Relaxed structures from a DFT study of the ligand transfer Cl* + CF3COOH → CF3COO* + HCl, which hands CF3COO to a top Cu atom (originally bonded to 3 Cl) on CuCl(110)

They can include metastable forms and reference structures, such as a clean host or a free molecule. Learned potentials proposed many of the starting structures, and made any amorphous part.

A slab (C2Cl40Cu40F3HO2), relaxed in r2SCAN+rVV10 with the first 32 atoms held:
88
Lattice="13.0353 0 0 -4.3451 12.2898 0 0 0 25" pbc="T T F"
Cl 12.092 0.632 6
Cl 7.573 3.756 6.148
Cl -0.889 9.803 6.06
Cl 0.627 3.82 6.333
Cl 3.107 6.953 6.313
Cl 5.099 0.715 6.448
Cl 9.608 7.147 6.45
Cl 5.309 10.296 6.463
Cu 8.016 5.711 7.099
Cu 1.366 5.764 7.077
Cu 10.294 0.225 7.223
Cu 11.758 2.483 7.181
Cu 5.871 2.699 7.224
Cu 3.611 8.974 7.188
Cu -2.691 9.455 7.329
Cu -1.094 11.67 7.266
Cu 2.145 3.43 7.918
Cu 6.045 8.844 7.964
Cu 6.531 0.424 8.143
Cu -1.965 7.074 8.071
Cl 1.945 0.923 8.221
Cl 4.275 4.064 8.2
Cu 4.342 6.754 8.201
Cu 12.612 0.35 8.257
Cu 8.169 3.28 8.26
Cl 10.572 4.003 8.264
Cu -0.366 9.421 8.283
Cl 8.449 10.142 8.255
Cl 1.986 10.181 8.281
Cl 8.697 0.835 8.622
Cl 6.624 6.789 8.587
Cl 0.17 7.002 8.607
Cu 11.792 2.799 9.729
Cu 5.495 2.881 9.728
Cu 3.27 9.089 9.786
Cu -1.401 12 9.827
Cu -3.14 9.506 9.866
Cl 0.984 3.735 10.033
Cl 5.447 9.898 10.134
Cl 5.293 0.667 10.212
Cl 3.244 6.851 10.25
Cl 9.864 7.032 10.163
Cl 11.848 0.635 10.374
Cl 7.563 3.816 10.36
Cl -0.971 9.881 10.444
Cu 7.875 6.098 10.729
Cu 5.262 12.084 10.735
Cu 1.134 5.903 10.758
Cl 4.363 3.672 11.847
Cl 2.21 0.755 11.908
Cl 11.065 3.902 11.894
Cl 2.29 9.988 11.917
Cl 8.656 9.969 11.959
Cu 2.035 3.615 12.064
Cu 10.579 6.293 12.222
Cl 6.348 6.964 12.224
Cu 6.273 9.463 12.203
Cu 6.016 0.484 12.322
Cl 8.41 0.853 12.302
Cu 8.908 4.167 12.328
Cu 3.744 5.758 12.306
Cl -0.14 7.049 12.268
Cu 0.132 0.21 12.453
Cu 0.249 9.631 12.657
Cu 8.263 6.519 13.199
Cu -0.695 2.554 13.286
Cu 1.429 5.764 13.331
Cu 9.83 8.616 13.263
Cu 3.919 9.368 13.259
Cu 5.323 11.581 13.257
Cu -0.643 11.997 13.274
Cu 5.489 2.848 13.686
Cl 11.633 0.582 14
Cl 7.531 3.898 14.03
Cl 3.173 7.121 13.97
Cl 1.051 3.686 14.096
Cl -1.393 9.975 14.068
Cl 5.349 0.711 14.423
Cl 5.747 9.725 14.439
Cl 10.027 6.757 14.477
O 4.36 3.976 15.151
H 6.419 5.147 15.256
C 4.655 4.911 15.866
O 5.79 5.562 15.898
F 2.423 5.169 16.614
C 3.685 5.406 16.96
F 3.829 6.703 17.215
F 3.951 4.721 18.085

A slab (C2Cl40Cu40F3HO2), relaxed in r2SCAN+rVV10 with the first 32 atoms held:
88
Lattice="13.0353 0 0 -4.3451 12.2898 0 0 0 25" pbc="T T F"
Cl 12.092 0.632 6
Cl 7.573 3.756 6.148
Cl -0.889 9.803 6.06
Cl 0.627 3.82 6.333
Cl 3.107 6.953 6.313
Cl 5.099 0.715 6.448
Cl 9.608 7.147 6.45
Cl 5.309 10.296 6.463
Cu 8.016 5.711 7.099
Cu 1.366 5.764 7.077
Cu 10.294 0.225 7.223
Cu 11.758 2.483 7.181
Cu 5.871 2.699 7.224
Cu 3.611 8.974 7.188
Cu -2.691 9.455 7.329
Cu -1.094 11.67 7.266
Cu 2.145 3.43 7.918
Cu 6.045 8.844 7.964
Cu 6.531 0.424 8.143
Cu -1.965 7.074 8.071
Cl 1.945 0.923 8.221
Cl 4.275 4.064 8.2
Cu 4.342 6.754 8.201
Cu 12.612 0.35 8.257
Cu 8.169 3.28 8.26
Cl 10.572 4.003 8.264
Cu -0.366 9.421 8.283
Cl 8.449 10.142 8.255
Cl 1.986 10.181 8.281
Cl 8.697 0.835 8.622
Cl 6.624 6.789 8.587
Cl 0.17 7.002 8.607
Cu 11.792 2.804 9.732
Cu 5.509 2.895 9.726
Cu 3.265 9.07 9.781
Cu -1.394 12.017 9.832
Cu -3.152 9.486 9.87
Cl 0.981 3.733 10.045
Cl 5.438 9.903 10.126
Cl 5.292 0.674 10.196
Cl 9.862 7.025 10.169
Cl 3.246 6.837 10.258
Cl 11.865 0.641 10.379
Cl 7.57 3.816 10.363
Cl -0.98 9.888 10.437
Cu 1.121 5.914 10.74
Cu 7.876 6.089 10.745
Cu 5.283 12.088 10.726
Cl 4.366 3.661 11.847
Cl 2.236 0.749 11.93
Cl 11.027 3.897 11.911
Cl 2.281 9.99 11.913
Cl 8.656 9.972 11.96
Cu 2.038 3.655 12.077
Cu 10.546 6.28 12.237
Cl 6.341 6.986 12.209
Cu 6.279 9.486 12.192
Cu 6.048 0.427 12.283
Cl 8.437 0.879 12.286
Cu 3.812 5.76 12.332
Cl -0.155 7.046 12.26
Cu 8.876 4.135 12.389
Cu 0.151 0.238 12.464
Cu 0.23 9.59 12.633
Cu 8.233 6.5 13.221
Cu 3.928 9.377 13.246
Cu 5.339 11.604 13.248
Cu -0.683 2.583 13.296
Cu 1.47 5.823 13.312
Cu 9.82 8.607 13.266
Cu -0.605 11.983 13.267
Cu 5.473 2.669 13.623
Cl 11.649 0.608 14.004
Cl 7.404 3.953 14.022
Cl 3.215 7.135 13.973
Cl 1.04 3.754 14.102
Cl -1.397 9.961 14.062
Cl 5.464 0.555 14.422
Cl 5.753 9.753 14.432
Cl 10.007 6.75 14.487
O 4.238 3.554 15.147
H 6.09 5.016 15.364
C 4.423 4.407 15.986
O 5.444 5.223 16.079
F 2.718 5.773 16.891
C 3.401 4.645 17.121
F 2.543 3.635 17.186
F 4.02 4.76 18.298

A slab (C2Cl40Cu40F3HO2), relaxed in r2SCAN+rVV10 with the first 32 atoms held:
88
Lattice="13.0353 0 0 -4.3451 12.2898 0 0 0 25" pbc="T T F"
Cl 12.092 0.632 6
Cl 7.573 3.756 6.148
Cl -0.889 9.803 6.06
Cl 0.627 3.82 6.333
Cl 3.107 6.953 6.313
Cl 5.099 0.715 6.448
Cl 9.608 7.147 6.45
Cl 5.309 10.296 6.463
Cu 8.016 5.711 7.099
Cu 1.366 5.764 7.077
Cu 10.294 0.225 7.223
Cu 11.758 2.483 7.181
Cu 5.871 2.699 7.224
Cu 3.611 8.974 7.188
Cu -2.691 9.455 7.329
Cu -1.094 11.67 7.266
Cu 2.145 3.43 7.918
Cu 6.045 8.844 7.964
Cu 6.531 0.424 8.143
Cu -1.965 7.074 8.071
Cl 1.945 0.923 8.221
Cl 4.275 4.064 8.2
Cu 4.342 6.754 8.201
Cu 12.612 0.35 8.257
Cu 8.169 3.28 8.26
Cl 10.572 4.003 8.264
Cu -0.366 9.421 8.283
Cl 8.449 10.142 8.255
Cl 1.986 10.181 8.281
Cl 8.697 0.835 8.622
Cl 6.624 6.789 8.587
Cl 0.17 7.002 8.607
Cu 11.801 2.798 9.722
Cu 5.563 2.947 9.724
Cu 3.265 9.058 9.772
Cu -3.208 9.332 9.862
Cu -1.291 12.128 9.854
Cl 0.992 3.728 10.044
Cl 5.429 9.906 10.137
Cl 5.317 0.709 10.199
Cl 9.842 6.963 10.18
Cl 3.239 6.839 10.27
Cl 11.868 0.633 10.381
Cl 7.616 3.829 10.371
Cl -1.047 9.933 10.399
Cu 1.093 5.921 10.695
Cu 5.273 12.094 10.723
Cu 7.825 6.112 10.81
Cl 4.416 3.721 11.817
Cl 2.251 0.788 11.942
Cl 11.072 3.869 11.907
Cl 2.235 10.014 11.893
Cu 2.118 3.644 12.043
Cl 8.629 9.953 11.957
Cl -0.189 7.036 12.231
Cu 6.267 9.481 12.208
Cu 6.038 0.485 12.3
Cl 8.451 0.914 12.288
Cu 10.439 6.241 12.274
Cl 6.298 6.989 12.259
Cu 0.166 0.211 12.425
Cu 8.933 3.899 12.431
Cu 3.857 5.826 12.374
Cu 0.166 9.541 12.56
Cu 1.442 5.79 13.227
Cu 3.905 9.555 13.217
Cu 5.413 11.668 13.244
Cu -0.651 2.556 13.285
Cu 8.117 6.188 13.325
Cu 9.732 8.56 13.262
Cu -0.622 11.931 13.275
Cu 5.538 2.759 13.622
Cl 11.703 0.582 14.022
Cl 3.1 7.19 13.996
Cl -1.423 9.94 14.038
Cl 1.095 3.725 14.075
Cl 7.471 3.969 14.064
Cl 5.39 0.651 14.406
Cl 5.697 9.775 14.444
Cl 9.956 6.745 14.486
O 4.362 4.063 14.882
H 3.359 5.982 15.744
C 4.011 4.25 16.027
O 3.453 5.337 16.49
F 3.383 2.123 16.793
F 5.452 2.716 17.068
C 4.188 3.149 17.093
F 3.903 3.571 18.32

A slab (C2Cl39Cu40F3O2), relaxed in r2SCAN+rVV10 with the first 32 atoms held:
86
Lattice="13.0353 0 0 -4.3451 12.2898 0 0 0 25" pbc="T T F"
Cl 12.092 0.632 6
Cl 7.573 3.756 6.148
Cl -0.889 9.803 6.06
Cl 0.627 3.82 6.333
Cl 3.107 6.953 6.313
Cl 5.099 0.715 6.448
Cl 9.608 7.147 6.45
Cl 5.309 10.296 6.463
Cu 8.016 5.711 7.099
Cu 1.366 5.764 7.077
Cu 10.294 0.225 7.223
Cu 11.758 2.483 7.181
Cu 5.871 2.699 7.224
Cu 3.611 8.974 7.188
Cu -2.691 9.455 7.329
Cu -1.094 11.67 7.266
Cu 2.145 3.43 7.918
Cu 6.045 8.844 7.964
Cu 6.531 0.424 8.143
Cu -1.965 7.074 8.071
Cl 1.945 0.923 8.221
Cl 4.275 4.064 8.2
Cu 4.342 6.754 8.201
Cu 12.612 0.35 8.257
Cu 8.169 3.28 8.26
Cl 10.572 4.003 8.264
Cu -0.366 9.421 8.283
Cl 8.449 10.142 8.255
Cl 1.986 10.181 8.281
Cl 8.697 0.835 8.622
Cl 6.624 6.789 8.587
Cl 0.17 7.002 8.607
Cu 11.788 2.807 9.73
Cu 3.284 9.05 9.749
Cu 5.502 2.942 9.768
Cu -1.295 12.119 9.846
Cu -3.185 9.359 9.859
Cl 0.973 3.736 10.02
Cl 5.415 9.933 10.119
Cl 5.322 0.686 10.19
Cl 9.843 6.984 10.162
Cl 3.214 6.831 10.295
Cl 11.869 0.644 10.384
Cl 7.592 3.815 10.367
Cl -1.026 9.937 10.41
Cu 5.286 12.122 10.726
Cu 1.097 5.889 10.81
Cu 7.862 6.072 10.82
Cl 4.347 3.742 11.824
Cl 2.258 0.795 11.913
Cl 11.041 3.876 11.926
Cl 2.207 9.953 11.924
Cl 8.665 9.998 11.958
Cu 2.018 3.712 12.053
Cl -0.259 7.096 12.185
Cl 6.359 7.094 12.179
Cu 6.312 9.534 12.179
Cu 6.062 0.341 12.282
Cl 8.441 0.904 12.296
Cu 3.552 5.972 12.339
Cu 10.424 6.281 12.271
Cu 0.178 0.227 12.421
Cu 8.901 4.063 12.449
Cu 0.127 9.542 12.64
Cu 3.954 9.849 13.149
Cu 5.557 11.789 13.247
Cu -0.619 2.601 13.26
Cu 5.715 2.77 13.343
Cu 8.117 6.391 13.338
Cu 9.721 8.584 13.291
Cu -0.649 11.94 13.292
Cu 1.16 5.791 13.352
Cl 11.77 0.622 14.063
Cl 1.148 3.673 14.118
Cl 7.404 4.079 14.055
Cl -1.458 9.987 14.096
O 3.978 6.403 14.152
Cl 5.334 0.793 14.336
Cl 5.683 9.819 14.405
Cl 9.974 6.758 14.509
O 1.898 6.976 14.79
C 3.128 6.872 14.95
C 3.664 7.378 16.309
F 4.992 7.292 16.4
F 3.317 8.664 16.487
F 3.129 6.663 17.306

A slab (C2Cl39Cu40F3O2), relaxed in r2SCAN+rVV10 with the first 32 atoms held:
86
Lattice="13.0353 0 0 -4.3451 12.2898 0 0 0 27.5" pbc="T T F"
Cl 12.092 0.632 6
Cl 7.573 3.756 6.148
Cl -0.889 9.803 6.06
Cl 0.627 3.82 6.333
Cl 3.107 6.953 6.313
Cl 5.099 0.715 6.448
Cl 9.608 7.147 6.45
Cl 5.309 10.296 6.463
Cu 8.016 5.711 7.099
Cu 1.366 5.764 7.077
Cu 10.294 0.225 7.222
Cu 11.758 2.483 7.181
Cu 5.871 2.699 7.224
Cu 3.611 8.974 7.188
Cu -2.691 9.455 7.328
Cu -1.094 11.67 7.266
Cu 2.145 3.43 7.918
Cu 6.045 8.844 7.964
Cu 6.531 0.424 8.143
Cu -1.965 7.074 8.071
Cl 1.945 0.923 8.221
Cl 4.275 4.064 8.2
Cu 4.342 6.754 8.201
Cu 12.612 0.35 8.257
Cu 8.169 3.28 8.26
Cl 10.572 4.003 8.264
Cu -0.366 9.421 8.283
Cl 8.449 10.142 8.255
Cl 1.986 10.181 8.281
Cl 8.697 0.835 8.622
Cl 6.624 6.789 8.587
Cl 0.17 7.002 8.607
Cu 11.737 2.78 9.721
Cu 5.57 2.968 9.731
Cu 3.283 9.003 9.733
Cu -1.259 12.113 9.824
Cu -3.225 9.325 9.876
Cl 0.907 3.758 10.018
Cl 5.427 9.904 10.132
Cl 5.316 0.703 10.173
Cl 9.893 6.965 10.183
Cl 3.261 6.794 10.289
Cl 11.863 0.656 10.388
Cl 7.607 3.793 10.397
Cl -1.04 9.932 10.398
Cu 1.092 5.943 10.722
Cu 5.297 12.087 10.722
Cu 8.02 5.983 11.016
Cl 4.288 3.692 11.85
Cl 2.229 0.837 11.892
Cl 2.312 9.956 11.918
Cl 8.654 10.013 11.945
Cu 1.739 3.553 12.071
Cl 10.802 3.915 12.112
Cu 6.161 0.048 12.188
Cl 6.394 7.008 12.197
Cu 6.305 9.501 12.189
Cl 8.443 0.868 12.286
Cu 10.479 6.313 12.308
Cl -0.106 7.073 12.27
Cu 4.036 5.864 12.388
Cu 0.155 0.392 12.479
Cu 0.195 9.663 12.543
Cu 8.68 4.054 12.762
Cu 5.196 2.175 13.163
Cu 1.587 5.863 13.245
Cu -0.53 12.177 13.203
Cu -0.597 2.75 13.31
Cu 9.802 8.671 13.261
Cu 3.97 9.327 13.275
Cu 5.372 11.628 13.254
Cu 8.263 6.582 13.474
O 7.093 3.727 13.833
Cl 11.656 0.744 13.999
Cl 3.293 7.149 14.045
Cl -1.387 10.144 13.985
Cl 1.165 3.822 14.196
Cl 5.631 0.449 14.423
Cl 5.807 9.803 14.431
Cl 10.246 6.921 14.521
C 6.795 4.537 14.771
O 7.252 5.661 14.978
F 4.6 3.66 15.129
C 5.737 4.026 15.779
F 6.194 2.951 16.429
F 5.407 4.951 16.664

A slab (C2Cl39Cu40F3O2), relaxed in r2SCAN+rVV10 with the first 32 atoms held:
86
Lattice="13.0353 0 0 -4.3451 12.2898 0 0 0 27.5" pbc="T T F"
Cl 12.092 0.632 6
Cl 7.573 3.756 6.148
Cl -0.889 9.803 6.06
Cl 0.627 3.82 6.333
Cl 3.107 6.953 6.313
Cl 5.099 0.715 6.448
Cl 9.608 7.147 6.45
Cl 5.309 10.296 6.463
Cu 8.016 5.711 7.099
Cu 1.366 5.764 7.077
Cu 10.294 0.225 7.222
Cu 11.758 2.483 7.181
Cu 5.871 2.699 7.224
Cu 3.611 8.974 7.188
Cu -2.691 9.455 7.328
Cu -1.094 11.67 7.266
Cu 2.145 3.43 7.918
Cu 6.045 8.844 7.964
Cu 6.531 0.424 8.143
Cu -1.965 7.074 8.071
Cl 1.945 0.923 8.221
Cl 4.275 4.064 8.2
Cu 4.342 6.754 8.201
Cu 12.612 0.35 8.257
Cu 8.169 3.28 8.26
Cl 10.572 4.003 8.264
Cu -0.366 9.421 8.283
Cl 8.449 10.142 8.255
Cl 1.986 10.181 8.281
Cl 8.697 0.835 8.622
Cl 6.624 6.789 8.587
Cl 0.17 7.002 8.607
Cu 11.737 2.784 9.724
Cu 5.562 2.961 9.735
Cu 3.289 9.004 9.729
Cu -1.276 12.094 9.822
Cu -3.213 9.346 9.875
Cl 0.908 3.759 10.011
Cl 5.428 9.906 10.133
Cl 5.31 0.698 10.172
Cl 9.892 6.974 10.181
Cl 3.257 6.796 10.287
Cl 11.861 0.657 10.386
Cl 7.6 3.798 10.394
Cl -1.029 9.922 10.407
Cu 1.087 5.94 10.726
Cu 5.293 12.092 10.722
Cu 8.018 5.99 11.012
Cl 4.278 3.691 11.845
Cl 2.221 0.832 11.888
Cl 2.32 9.956 11.923
Cl 8.654 10.019 11.946
Cu 1.712 3.562 12.072
Cl 10.799 3.916 12.11
Cu 6.151 0.049 12.191
Cl 6.39 7.01 12.197
Cu 6.3 9.502 12.192
Cl 8.435 0.872 12.285
Cu 10.481 6.318 12.304
Cl -0.105 7.072 12.274
Cu 4.034 5.868 12.381
Cu 0.146 0.374 12.472
Cu 0.209 9.697 12.559
Cu 8.674 4.053 12.753
Cu 5.191 2.185 13.162
Cu 1.583 5.864 13.249
Cu -0.539 12.189 13.207
Cu -0.599 2.746 13.303
Cu 9.804 8.674 13.26
Cu 3.963 9.306 13.286
Cu 5.373 11.641 13.252
Cu 8.265 6.581 13.468
O 7.086 3.73 13.825
Cl 11.658 0.743 14.001
Cl -1.389 10.148 13.989
Cl 3.297 7.132 14.056
Cl 1.159 3.82 14.201
Cl 5.624 0.459 14.424
Cl 5.799 9.814 14.429
Cl 10.246 6.923 14.519
C 6.794 4.539 14.767
O 7.256 5.661 14.976
F 4.596 3.668 15.13
C 5.737 4.029 15.777
F 6.192 2.951 16.425
F 5.412 4.953 16.665

A slab (C2Cl39Cu40F3O2), relaxed in r2SCAN+rVV10 with the first 32 atoms held:
86
Lattice="13.0353 0 0 -4.3451 12.2898 0 0 0 27.5" pbc="T T F"
Cl 12.092 0.632 6
Cl 7.573 3.756 6.148
Cl -0.889 9.803 6.06
Cl 0.627 3.82 6.333
Cl 3.107 6.953 6.313
Cl 5.099 0.715 6.448
Cl 9.608 7.147 6.45
Cl 5.309 10.296 6.463
Cu 8.016 5.711 7.099
Cu 1.366 5.764 7.077
Cu 10.294 0.225 7.222
Cu 11.758 2.483 7.181
Cu 5.871 2.699 7.224
Cu 3.611 8.974 7.188
Cu -2.691 9.455 7.328
Cu -1.094 11.67 7.266
Cu 2.145 3.43 7.918
Cu 6.045 8.844 7.964
Cu 6.531 0.424 8.143
Cu -1.965 7.074 8.071
Cl 1.945 0.923 8.221
Cl 4.275 4.064 8.2
Cu 4.342 6.754 8.201
Cu 12.612 0.35 8.257
Cu 8.169 3.28 8.26
Cl 10.572 4.003 8.264
Cu -0.366 9.421 8.283
Cl 8.449 10.142 8.255
Cl 1.986 10.181 8.281
Cl 8.697 0.835 8.622
Cl 6.624 6.789 8.587
Cl 0.17 7.002 8.607
Cu 11.74 2.769 9.715
Cu 5.647 3.01 9.717
Cu 3.292 9.028 9.731
Cu -1.218 12.165 9.833
Cu -3.207 9.331 9.857
Cl 0.919 3.763 9.997
Cl 5.439 9.875 10.146
Cl 5.339 0.718 10.202
Cl 9.889 6.98 10.201
Cl 3.26 6.814 10.278
Cl 11.814 0.633 10.367
Cl 7.682 3.74 10.435
Cl -1.043 9.964 10.4
Cu 5.249 12.059 10.74
Cu 1.114 5.921 10.759
Cu 8.099 5.872 11.078
Cl 4.165 3.6 11.766
Cl 2.102 0.828 11.863
Cl 11.123 3.904 11.936
Cl 2.314 9.943 11.912
Cl 8.617 10.042 11.911
Cu 1.732 3.554 12.082
Cu 6.265 9.42 12.206
Cu 6.093 0.01 12.26
Cl 8.408 0.783 12.334
Cu 3.661 5.67 12.349
Cu 10.611 6.558 12.332
Cl 6.481 6.946 12.3
Cl -0.107 7.138 12.265
Cu 0.039 0.209 12.435
Cu 0.193 9.857 12.532
Cu 9.332 4.406 12.979
Cu 3.715 0.035 13.192
Cu 5.072 2.134 13.206
Cu -0.605 2.581 13.312
Cu 1.349 5.775 13.33
Cu 9.879 8.893 13.296
Cu 3.931 9.237 13.287
Cu 5.319 11.529 13.276
Cu 8.364 6.844 13.427
O 6.717 3.288 13.543
Cl 3.187 7.074 13.989
Cl -1.368 10.235 14.028
Cl 11.631 0.631 14.051
Cl 1.114 3.725 14.232
C 7.018 4.154 14.361
O 8.125 4.783 14.394
Cl 5.517 0.388 14.502
Cl 5.77 9.708 14.451
Cl 10.221 7.115 14.595
F 4.787 4.139 15.192
C 6.032 4.553 15.48
F 6.001 5.877 15.651
F 6.398 3.985 16.635
